Relaxed structures: bilayer WAg2S4

The layers stand free in vacuum.

One layer alone (2 Ag, 4 S and 1 W atoms), relaxed in r2SCAN+rVV10:
7
Lattice="5.8684 0 0 0 5.8684 0 0 0 22.68" pbc="T T F"
S 4.623 1.245 12.609
S 1.245 4.623 12.609
W 0 0 13.991
Ag 2.934 0 13.992
Ag 0 2.934 13.992
S 1.246 1.246 15.374
S 4.623 4.623 15.374
